Relaxed crystal structures

Fe2Co2B (P4/nmm), relaxed in r2SCAN:
{"group": "P4/nmm", "origin": 2, "cell": {"a": 2.486, "c": 16.016}, "sites": [["Fe", "2c", 0.25, 0.25, 0.0637], ["Fe", "2c", 0.25, 0.25, 0.6673], ["Co", "2c", 0.25, 0.25, 0.2177], ["Co", "2c", 0.25, 0.25, 0.4478], ["B", "2c", 0.25, 0.25, 0.8462]]}

Fe2Co2B (Amm2), relaxed in r2SCAN:
{"group": "Amm2", "cell": {"a": 2.905, "b": 2.825, "c": 24.612}, "sites": [["Fe", "2b", 0.5, 0, 0.5469], ["Fe", "2b", 0.5, 0, 0.6644], ["Fe", "2b", 0.5, 0, 0.7789], ["Fe", "2b", 0.5, 0, 0.8917], ["Co", "2a", 0, 0, 0.1102], ["Co", "2a", 0, 0, 0.2226], ["Co", "2a", 0, 0, 0.3369], ["Co", "2a", 0, 0, 0.4549], ["B", "2a", 0, 0, 0.0215], ["B", "2b", 0.5, 0, 0.9812]]}

Fe2Co2B (Pmma), relaxed in r2SCAN:
{"group": "Pmma", "cell": {"a": 8.29, "b": 2.821, "c": 8.708}, "sites": [["Fe", "2a", 0, 0, 0], ["Fe", "4i", 0.1107, 0, 0.2988], ["Fe", "2e", 0.25, 0, 0.6], ["B", "2e", 0.25, 0, 0.8914], ["Co", "2d", 0, 0.5, 0.5], ["Co", "4j", 0.0996, 0.5, 0.7972], ["Co", "2f", 0.25, 0.5, 0.0686], ["B", "2f", 0.25, 0.5, 0.4204]]}

Fe2Co2B (Cmcm), relaxed in r2SCAN:
{"group": "Cmcm", "cell": {"a": 2.757, "b": 24.779, "c": 2.974}, "sites": [["Co", "4c", 0, 0.4546, 0.25], ["Fe", "4c", 0, 0.109, 0.25], ["Co", "4c", 0, 0.3365, 0.25], ["Fe", "4c", 0, 0.2204, 0.25], ["B", "4c", 0, 0.0198, 0.25]]}

Fe2Co2B (Pmmn), relaxed in r2SCAN:
{"group": "Pmmn", "origin": 2, "cell": {"a": 2.856, "b": 2.894, "c": 48.553}, "sites": [["Co", "2a", 0.25, 0.25, 0.0165], ["Co", "2b", 0.25, 0.75, 0.0582], ["Fe", "2b", 0.25, 0.75, 0.9084], ["Fe", "2a", 0.25, 0.25, 0.8633], ["B", "2a", 0.25, 0.25, 0.9737], ["B", "2b", 0.25, 0.75, 0.9519], ["B", "2b", 0.25, 0.75, 0.1018], ["B", "2a", 0.25, 0.25, 0.1234], ["Co", "2a", 0.25, 0.25, 0.1683], ["Co", "2a", 0.25, 0.25, 0.2253], ["Co", "2a", 0.25, 0.25, 0.2828], ["Co", "2a", 0.25, 0.25, 0.3406], ["Co", "2a", 0.25, 0.25, 0.3984], ["Co", "2a", 0.25, 0.25, 0.4561], ["Fe", "2a", 0.25, 0.25, 0.8042], ["Fe", "2a", 0.25, 0.25, 0.7462], ["Fe", "2a", 0.25, 0.25, 0.6883], ["Fe", "2a", 0.25, 0.25, 0.6305], ["Fe", "2a", 0.25, 0.25, 0.5727], ["Fe", "2a", 0.25, 0.25, 0.5152]]}

Fe2Co2B (Pmmn), relaxed in r2SCAN:
{"group": "Pmmn", "origin": 2, "cell": {"a": 2.856, "b": 2.889, "c": 97.147}, "sites": [["Co", "2a", 0.25, 0.25, 0.0083], ["Fe", "2b", 0.25, 0.75, 0.0295], ["Co", "2b", 0.25, 0.75, 0.9538], ["Fe", "2a", 0.25, 0.25, 0.9323], ["Co", "2a", 0.25, 0.25, 0.0844], ["Fe", "2b", 0.25, 0.75, 0.1059], ["Co", "2b", 0.25, 0.75, 0.8773], ["Fe", "2a", 0.25, 0.25, 0.855], ["B", "2a", 0.25, 0.25, 0.9868], ["B", "2b", 0.25, 0.75, 0.9758], ["B", "2b", 0.25, 0.75, 0.0513], ["B", "2a", 0.25, 0.25, 0.0623], ["B", "2a", 0.25, 0.25, 0.9105], ["B", "2b", 0.25, 0.75, 0.8995], ["B", "2b", 0.25, 0.75, 0.1276], ["B", "2a", 0.25, 0.25, 0.1382], ["Co", "2a", 0.25, 0.25, 0.1606], ["Co", "2a", 0.25, 0.25, 0.1892], ["Co", "2a", 0.25, 0.25, 0.218], ["Co", "2a", 0.25, 0.25, 0.2469], ["Co", "2a", 0.25, 0.25, 0.2758], ["Co", "2a", 0.25, 0.25, 0.3047], ["Co", "2a", 0.25, 0.25, 0.3336], ["Co", "2a", 0.25, 0.25, 0.3625], ["Co", "2a", 0.25, 0.25, 0.3914], ["Co", "2a", 0.25, 0.25, 0.4203], ["Co", "2a", 0.25, 0.25, 0.4492], ["Co", "2a", 0.25, 0.25, 0.4781], ["Fe", "2a", 0.25, 0.25, 0.8255], ["Fe", "2a", 0.25, 0.25, 0.7965], ["Fe", "2a", 0.25, 0.25, 0.7676], ["Fe", "2a", 0.25, 0.25, 0.7387], ["Fe", "2a", 0.25, 0.25, 0.7098], ["Fe", "2a", 0.25, 0.25, 0.6809], ["Fe", "2a", 0.25, 0.25, 0.652], ["Fe", "2a", 0.25, 0.25, 0.623], ["Fe", "2a", 0.25, 0.25, 0.5941], ["Fe", "2a", 0.25, 0.25, 0.5653], ["Fe", "2a", 0.25, 0.25, 0.5363], ["Fe", "2a", 0.25, 0.25, 0.5076]]}

Fe2Co2B (P21/m), relaxed in r2SCAN:
{"group": "P2_1/m", "cell": {"a": 60.68, "b": 2.901, "c": 3.985, "beta": 91.03}, "sites": [["B", "2e", 0.0028, 0.25, 0.6253], ["B", "2e", 0.04, 0.75, 0.1345], ["B", "2e", 0.0457, 0.25, 0.8883], ["B", "2e", 0.0826, 0.75, 0.3985], ["B", "2e", 0.0885, 0.25, 0.6443], ["B", "2e", 0.128, 0.75, 0.1577], ["B", "2e", 0.1339, 0.25, 0.9196], ["Co", "2e", 0.0152, 0.25, 0.1314], ["Co", "2e", 0.0277, 0.75, 0.6344], ["Co", "2e", 0.0579, 0.25, 0.3885], ["Co", "2e", 0.071, 0.75, 0.8952], ["Fe", "2e", 0.1028, 0.25, 0.1528], ["Fe", "2e", 0.1153, 0.75, 0.6456], ["Fe", "2e", 0.15, 0.25, 0.4192], ["Fe", "2e", 0.158, 0.75, 0.9034], ["Fe", "2e", 0.1874, 0.75, 0.4138], ["Co", "2e", 0.1891, 0.25, 0.9149], ["Co", "2e", 0.221, 0.25, 0.4228], ["Fe", "2e", 0.2213, 0.75, 0.9232], ["Fe", "2e", 0.2538, 0.75, 0.4322], ["Co", "2e", 0.254, 0.25, 0.9319], ["Co", "2e", 0.2868, 0.25, 0.4409], ["Fe", "2e", 0.2868, 0.75, 0.9412], ["Fe", "2e", 0.3196, 0.75, 0.4501], ["Co", "2e", 0.3196, 0.25, 0.9501], ["Co", "2e", 0.3524, 0.25, 0.4591], ["Fe", "2e", 0.3525, 0.75, 0.959], ["Fe", "2e", 0.3853, 0.75, 0.4681], ["Co", "2e", 0.3852, 0.25, 0.9682], ["Co", "2e", 0.418, 0.25, 0.4773], ["Fe", "2e", 0.4181, 0.75, 0.9772], ["Fe", "2e", 0.4511, 0.75, 0.4864], ["Co", "2e", 0.4507, 0.25, 0.9863], ["Co", "2e", 0.4834, 0.25, 0.4954], ["Fe", "2e", 0.4835, 0.75, 0.9954]]}

Fe2Co2B (Pm), relaxed in r2SCAN:
{"group": "Pm", "cell": {"a": 69.345, "b": 2.899, "c": 3.986, "beta": 89.96}, "sites": [["B", "1b", 0.0163, 0.5, 0.375], ["B", "1a", 0.0212, 0, 0.6239], ["B", "1b", 0.0538, 0.5, 0.1226], ["B", "1a", 0.0587, 0, 0.8748], ["B", "1b", 0.0911, 0.5, 0.3746], ["B", "1a", 0.0962, 0, 0.6187], ["B", "1b", 0.1308, 0.5, 0.1211], ["B", "1a", 0.136, 0, 0.881], ["B", "1a", 0.9838, 0, 0.8758], ["B", "1b", 0.9788, 0.5, 0.1241], ["B", "1a", 0.9464, 0, 0.6243], ["B", "1b", 0.9413, 0.5, 0.3763], ["B", "1a", 0.9083, 0, 0.8656], ["B", "1b", 0.9027, 0.5, 0.0995], ["B", "1a", 0.8681, 0, 0.6134], ["B", "1b", 0.8631, 0.5, 0.3682], ["Co", "1b", 0.0055, 0.5, 0.8722], ["Co", "1a", 0.032, 0, 0.1266], ["Co", "1b", 0.043, 0.5, 0.6259], ["Co", "1a", 0.0695, 0, 0.3715], ["Co", "1b", 0.0809, 0.5, 0.8747], ["Co", "1a", 0.9946, 0, 0.3728], ["Co", "1b", 0.968, 0.5, 0.6271], ["Co", "1a", 0.9569, 0, 0.1257], ["Co", "1b", 0.9302, 0.5, 0.8679], ["Fe", "1a", 0.9183, 0, 0.3686], ["Fe", "1a", 0.1087, 0, 0.1232], ["Fe", "1b", 0.1197, 0.5, 0.6125], ["Fe", "1a", 0.15, 0, 0.3762], ["Fe", "1b", 0.157, 0.5, 0.8582], ["Fe", "1b", 0.8906, 0.5, 0.6068], ["Fe", "1a", 0.8797, 0, 0.1005], ["Fe", "1b", 0.8478, 0.5, 0.8632], ["Fe", "1a", 0.8424, 0, 0.3494], ["Fe", "1b", 0.1827, 0.5, 0.3606], ["Co", "1a", 0.1843, 0, 0.8611], ["Fe", "1b", 0.2124, 0.5, 0.8603], ["Co", "1a", 0.2122, 0, 0.36], ["Fe", "1b", 0.2409, 0.5, 0.36], ["Co", "1a", 0.2411, 0, 0.8595], ["Fe", "1b", 0.2698, 0.5, 0.8595], ["Co", "1a", 0.2697, 0, 0.3592], ["Fe", "1b", 0.2985, 0.5, 0.3589], ["Co", "1a", 0.2985, 0, 0.8589], ["Fe", "1b", 0.3272, 0.5, 0.8584], ["Co", "1a", 0.3272, 0, 0.3585], ["Fe", "1b", 0.356, 0.5, 0.358], ["Co", "1a", 0.356, 0, 0.8582], ["Fe", "1b", 0.3847, 0.5, 0.8577], ["Co", "1a", 0.3847, 0, 0.3577], ["Fe", "1b", 0.4134, 0.5, 0.3573], ["Co", "1a", 0.4134, 0, 0.8573], ["Fe", "1b", 0.4422, 0.5, 0.8569], ["Co", "1a", 0.4422, 0, 0.3569], ["Fe", "1b", 0.4709, 0.5, 0.3565], ["Co", "1a", 0.4709, 0, 0.8565], ["Fe", "1b", 0.4997, 0.5, 0.856], ["Co", "1a", 0.4997, 0, 0.356], ["Fe", "1b", 0.5284, 0.5, 0.3555], ["Co", "1a", 0.5284, 0, 0.8556], ["Fe", "1b", 0.5571, 0.5, 0.8551], ["Co", "1a", 0.5571, 0, 0.3551], ["Fe", "1b", 0.5859, 0.5, 0.3547], ["Co", "1a", 0.5859, 0, 0.8547], ["Fe", "1b", 0.6146, 0.5, 0.8543], ["Co", "1a", 0.6146, 0, 0.3542], ["Fe", "1b", 0.6434, 0.5, 0.3539], ["Co", "1a", 0.6434, 0, 0.8538], ["Fe", "1b", 0.6721, 0.5, 0.8535], ["Co", "1a", 0.6721, 0, 0.3534], ["Fe", "1b", 0.7009, 0.5, 0.3529], ["Co", "1a", 0.7008, 0, 0.8531], ["Fe", "1b", 0.7296, 0.5, 0.8524], ["Co", "1a", 0.7295, 0, 0.3527], ["Fe", "1b", 0.7583, 0.5, 0.3521], ["Co", "1a", 0.7583, 0, 0.8524], ["Fe", "1b", 0.7874, 0.5, 0.8519], ["Co", "1a", 0.7867, 0, 0.352], ["Fe", "1b", 0.8151, 0.5, 0.352], ["Co", "1a", 0.8161, 0, 0.8511]]}

Fe2Co2B (C2/m), relaxed in r2SCAN:
{"group": "C2/m", "cell": {"a": 8.528, "b": 2.822, "c": 33.29, "beta": 95.98}, "sites": [["Fe", "4i", 0.0028, 0, 0.1447], ["Fe", "4i", 0.0742, 0, 0.0483], ["Fe", "4i", 0.0732, 0, 0.3401], ["Fe", "4i", 0.1533, 0, 0.2408], ["Fe", "4i", 0.2194, 0, 0.4306], ["Fe", "4i", 0.3591, 0, 0.5135], ["Fe", "4i", 0.4706, 0, 0.2803], ["Fe", "4i", 0.4952, 0, 0.5979], ["Co", "4i", 0.0689, 0, 0.5421], ["Co", "4i", 0.2084, 0, 0.6239], ["Co", "4i", 0.2377, 0, 0.6995], ["Co", "4i", 0.2845, 0, 0.8175], ["Co", "4i", 0.3151, 0, 0.8931], ["Co", "4i", 0.3625, 0, 0.0105], ["Co", "4i", 0.3929, 0, 0.086], ["Co", "4i", 0.4416, 0, 0.2036], ["B", "4i", 0.1418, 0, 0.7585], ["B", "4i", 0.2214, 0, 0.9518], ["B", "4i", 0.299, 0, 0.1448], ["B", "4i", 0.3731, 0, 0.3383]]}
